Relaxed structures from a DFT study of the aqueous cleavage of the Si-C bond of Si(OSiH3)3-CH3 (a cluster model of a low-k organosilicate) by HF with H3O⁺; 3 further explicit waters, its parts already together

They can include metastable forms and fragments. Learned potentials proposed many of the starting structures.

The reactants' complex (1 C, 1 F, 22 H, 7 O and 4 Si atoms, charge +1, singlet), relaxed in B3LYP-D4 in a continuum of water:
35
pbc="F F F"
Si -2.068 1.144 -0.17
O -1.018 -0.123 0.136
Si -0.226 -1.191 -0.842
O -1.176 -1.522 -2.115
Si -2.179 -2.47 -3.015
O 1.084 -0.38 -1.453
Si 1.593 -0.037 -3.009
C 0.294 -2.655 0.125
F 2.169 -0.508 2.529
O 2.421 0.906 0.535
O -0.424 2.328 3.366
O -0.165 -0.231 2.766
O 0.932 2.892 1.018
H -1.49 2.018 -1.215
H -3.364 0.596 -0.629
H -2.236 1.875 1.101
H -3.562 -1.953 -2.897
H -1.734 -2.407 -4.426
H -2.118 -3.867 -2.524
H 1.745 -1.299 -3.766
H 0.603 0.84 -3.673
H 2.892 0.654 -2.874
H 0.824 -3.371 -0.523
H -0.581 -3.16 0.565
H 0.971 -2.356 0.939
H 0.95 -0.388 2.676
H 1.828 1.74 0.733
H 1.99 0.42 -0.217
H 2.368 0.291 1.372
H -0.029 2.621 4.204
H -1.341 2.647 3.384
H -0.532 -0.263 1.848
H -0.301 0.718 3.07
H 0.46 2.767 1.875
H 1.42 3.725 1.103

The products' complex (1 C, 1 F, 22 H, 7 O and 4 Si atoms, charge +1, singlet), relaxed in B3LYP-D4 in a continuum of water:
35
pbc="F F F"
Si 2.537 -1.119 -0.946
O 1.126 -0.397 -0.431
Si 0.472 0.988 0.086
O -1.093 0.784 0.325
Si -2.711 1.088 0.198
O 0.818 2.227 -0.864
Si 1.063 3.104 -2.241
C -0.868 -0.157 -3.203
F 1.141 1.309 1.516
O -0.364 -1.997 2.576
O 2.095 -1.226 2.662
O -1.799 -0.02 3.391
O -0.931 -2.42 0.107
H 2.673 -0.906 -2.403
H 2.422 -2.56 -0.64
H 3.684 -0.514 -0.232
H -3.112 2.023 1.272
H -3.431 -0.196 0.333
H -2.988 1.694 -1.124
H 1.797 4.333 -1.866
H -0.248 3.45 -2.834
H 1.86 2.3 -3.194
H -1.281 0.823 -2.922
H 0.222 -0.078 -3.322
H -1.319 -0.482 -4.151
H -1.288 0.806 3.379
H -0.599 -2.192 1.596
H 0.615 -1.705 2.619
H -0.936 -1.213 2.9
H 2.519 -1.385 3.52
H 2.102 -0.26 2.547
H -0.656 -3.298 -0.201
H -2.083 -0.128 4.313
H -0.343 -1.791 -0.35
H -1.097 -0.888 -2.415

An intermediate (1 C, 1 F, 22 H, 7 O and 4 Si atoms, charge +1, singlet), relaxed in B3LYP-D4 in a continuum of water:
35
pbc="F F F"
Si 0.06 2.107 2.668
O -0.282 0.876 1.612
Si 0.825 0.172 0.382
O 2.032 1.201 0.871
Si 3.545 1.64 0.401
O -0.121 0.629 -0.896
Si -1.037 1.878 -1.429
C 0.665 -1.563 1.034
F 2.071 -0.45 -0.932
O -3.003 -1.001 -0.724
O -2.551 -0.147 1.601
O 1.036 -1.623 -2.794
O -1.039 -2.71 -1.745
H 1.151 1.752 3.605
H -1.185 2.32 3.45
H 0.392 3.368 1.964
H 3.978 2.719 1.323
H 4.5 0.51 0.509
H 3.552 2.165 -0.985
H -2.135 2.201 -0.486
H -0.194 3.09 -1.601
H -1.613 1.496 -2.74
H -0.392 -1.797 1.231
H 1.192 -1.628 2
H 1.078 -2.328 0.364
H -2.295 -1.592 -1.073
H -1.484 -3.33 -2.348
H -3.819 -1.524 -0.758
H 1.515 -1.118 -2.006
H -3.212 0.543 1.791
H -2.745 -0.513 0.636
H -1.586 0.308 1.617
H 1.639 -2.307 -3.138
H 0.205 -2.093 -2.41
H -0.743 -3.253 -0.994
